Relaxed structures: NaAs3O4I2

Hydrostatic pressure was applied to NaAs3O4I2. The atoms and the lattice relaxed at each pressure.

NaAs3O4I2 (Amm2), unstable to distortion according to a learned potential, relaxed in HSE06 (our DFT code):
{"group": "Amm2", "cell": {"a": 5.167, "b": 5.217, "c": 13.28}, "sites": [["As", "2a", 0, 0, 0.687], ["As", "2b", 0.5, 0, 0.1887], ["As", "2b", 0.5, 0, 0.5533], ["I", "2a", 0, 0, 0.3274], ["I", "2b", 0.5, 0, 0.8637], ["Na", "2a", 0, 0, 0.0051], ["O", "8f", 0.2634, 0.233, 0.6183]]}

NaAs3O4I2 (Amm2), unstable to distortion according to a learned potential, relaxed in PBEsol (GPAW):
{"group": "Amm2", "cell": {"a": 5.196, "b": 5.226, "c": 12.803}, "sites": [["As", "2a", 0, 0, 0.6899], ["As", "2b", 0.5, 0, 0.1919], ["As", "2b", 0.5, 0, 0.5489], ["I", "2a", 0, 0, 0.3334], ["I", "2b", 0.5, 0, 0.86], ["Na", "2a", 0, 0, 0.0055], ["O", "8f", 0.2613, 0.2362, 0.6172]]}

NaAs3O4I2 (Amm2), unstable to distortion according to a learned potential, relaxed in r2SCAN (our DFT code):
{"group": "Amm2", "cell": {"a": 5.196, "b": 5.254, "c": 13.159}, "sites": [["As", "2a", 0, 0, 0.6866], ["As", "2b", 0.5, 0, 0.1885], ["As", "2b", 0.5, 0, 0.5514], ["I", "2a", 0, 0, 0.3302], ["I", "2b", 0.5, 0, 0.8658], ["Na", "2a", 0, 0, 0.0063], ["O", "8f", 0.2626, 0.2333, 0.6174]]}

NaAs3O4I2 (Amm2), unstable to distortion according to a learned potential, relaxed in r2SCAN+D3(BJ) (VASP):
{"group": "Amm2", "cell": {"a": 5.182, "b": 5.225, "c": 12.81}, "sites": [["As", "2a", 0, 0, 0.6879], ["As", "2b", 0.5, 0, 0.19], ["As", "2b", 0.5, 0, 0.5482], ["I", "2a", 0, 0, 0.3364], ["I", "2b", 0.5, 0, 0.8644], ["Na", "2a", 0, 0, 0.0048], ["O", "8f", 0.262, 0.2345, 0.6167]]}

NaAs3O4I2 (Amm2), at 2 GPa, relaxed in HSE06 (our DFT code):
{"group": "Amm2", "cell": {"a": 5.141, "b": 5.177, "c": 12.745}, "sites": [["As", "2a", 0, 0, 0.6883], ["As", "2b", 0.5, 0, 0.1906], ["As", "2b", 0.5, 0, 0.5487], ["I", "2a", 0, 0, 0.3372], ["I", "2b", 0.5, 0, 0.8619], ["Na", "2a", 0, 0, 0.0029], ["O", "8f", 0.2625, 0.2345, 0.6172]]}

NaAs3O4I2 (Amm2), at 2 GPa, relaxed in PBEsol (GPAW):
{"group": "Amm2", "cell": {"a": 5.168, "b": 5.19, "c": 12.372}, "sites": [["As", "2a", 0, 0, 0.6911], ["As", "2b", 0.5, 0, 0.1933], ["As", "2b", 0.5, 0, 0.5445], ["I", "2a", 0, 0, 0.3405], ["I", "2b", 0.5, 0, 0.8608], ["Na", "2a", 0, 0, 0.0034], ["O", "8f", 0.2605, 0.2372, 0.6162]]}

NaAs3O4I2 (Amm2), at 2 GPa, relaxed in r2SCAN (our DFT code):
{"group": "Amm2", "cell": {"a": 5.17, "b": 5.212, "c": 12.682}, "sites": [["As", "2a", 0, 0, 0.6881], ["As", "2b", 0.5, 0, 0.1904], ["As", "2b", 0.5, 0, 0.5474], ["I", "2a", 0, 0, 0.3386], ["I", "2b", 0.5, 0, 0.8639], ["Na", "2a", 0, 0, 0.0041], ["O", "8f", 0.2617, 0.2347, 0.6165]]}

NaAs3O4I2 (Amm2), at 4 GPa, relaxed in HSE06 (our DFT code):
{"group": "Amm2", "cell": {"a": 5.116, "b": 5.145, "c": 12.406}, "sites": [["As", "2a", 0, 0, 0.6893], ["As", "2b", 0.5, 0, 0.1917], ["As", "2b", 0.5, 0, 0.5454], ["I", "2a", 0, 0, 0.3424], ["I", "2b", 0.5, 0, 0.8619], ["Na", "2a", 0, 0, 0.0018], ["O", "8f", 0.2619, 0.2354, 0.6165]]}

NaAs3O4I2 (Amm2), at 4 GPa, relaxed in PBEsol (GPAW):
{"group": "Amm2", "cell": {"a": 5.141, "b": 5.162, "c": 12.077}, "sites": [["As", "2a", 0, 0, 0.6921], ["As", "2b", 0.5, 0, 0.1944], ["As", "2b", 0.5, 0, 0.5414], ["I", "2a", 0, 0, 0.3445], ["I", "2b", 0.5, 0, 0.8614], ["Na", "2a", 0, 0, 0.0021], ["O", "8f", 0.2599, 0.2379, 0.6156]]}

NaAs3O4I2 (Amm2), at 4 GPa, relaxed in r2SCAN (our DFT code):
{"group": "Amm2", "cell": {"a": 5.145, "b": 5.178, "c": 12.371}, "sites": [["As", "2a", 0, 0, 0.6891], ["As", "2b", 0.5, 0, 0.1917], ["As", "2b", 0.5, 0, 0.5445], ["I", "2a", 0, 0, 0.3434], ["I", "2b", 0.5, 0, 0.8636], ["Na", "2a", 0, 0, 0.0029], ["O", "8f", 0.2611, 0.2357, 0.6158]]}

NaAs3O4I2 (Amm2), at 8 GPa, relaxed in HSE06 (our DFT code):
{"group": "Amm2", "cell": {"a": 5.07, "b": 5.093, "c": 11.942}, "sites": [["As", "2a", 0, 0, 0.6911], ["As", "2b", 0.5, 0, 0.1936], ["As", "2b", 0.5, 0, 0.5406], ["I", "2a", 0, 0, 0.348], ["I", "2b", 0.5, 0, 0.8624], ["Na", "2a", 0, 0, 0.0006], ["O", "8f", 0.2608, 0.2367, 0.6155]]}

NaAs3O4I2 (Amm2), at 8 GPa, relaxed in PBEsol (GPAW):
{"group": "Amm2", "cell": {"a": 5.098, "b": 5.113, "c": 11.643}, "sites": [["As", "2a", 0, 0, 0.6939], ["As", "2b", 0.5, 0, 0.1964], ["As", "2b", 0.5, 0, 0.5368], ["I", "2a", 0, 0, 0.3493], ["I", "2b", 0.5, 0, 0.8624], ["Na", "2a", 0, 0, 0.0004], ["O", "8f", 0.259, 0.2391, 0.6148]]}

NaAs3O4I2 (Amm2), at 8 GPa, relaxed in r2SCAN (our DFT code):
{"group": "Amm2", "cell": {"a": 5.099, "b": 5.124, "c": 11.929}, "sites": [["As", "2a", 0, 0, 0.6909], ["As", "2b", 0.5, 0, 0.1937], ["As", "2b", 0.5, 0, 0.5402], ["I", "2a", 0, 0, 0.3485], ["I", "2b", 0.5, 0, 0.8637], ["Na", "2a", 0, 0, 0.0014], ["O", "8f", 0.2601, 0.2372, 0.615]]}

NaAs3O4I2 (Amm2), at 8 GPa, relaxed in r2SCAN+D3(BJ) (VASP):
{"group": "Amm2", "cell": {"a": 5.086, "b": 5.107, "c": 11.764}, "sites": [["As", "2a", 0, 0, 0.6919], ["As", "2b", 0.5, 0, 0.1945], ["As", "2b", 0.5, 0, 0.5382], ["I", "2a", 0, 0, 0.3499], ["I", "2b", 0.5, 0, 0.8639], ["Na", "2a", 0, 0, 0.0013], ["O", "8f", 0.2598, 0.2377, 0.6147]]}
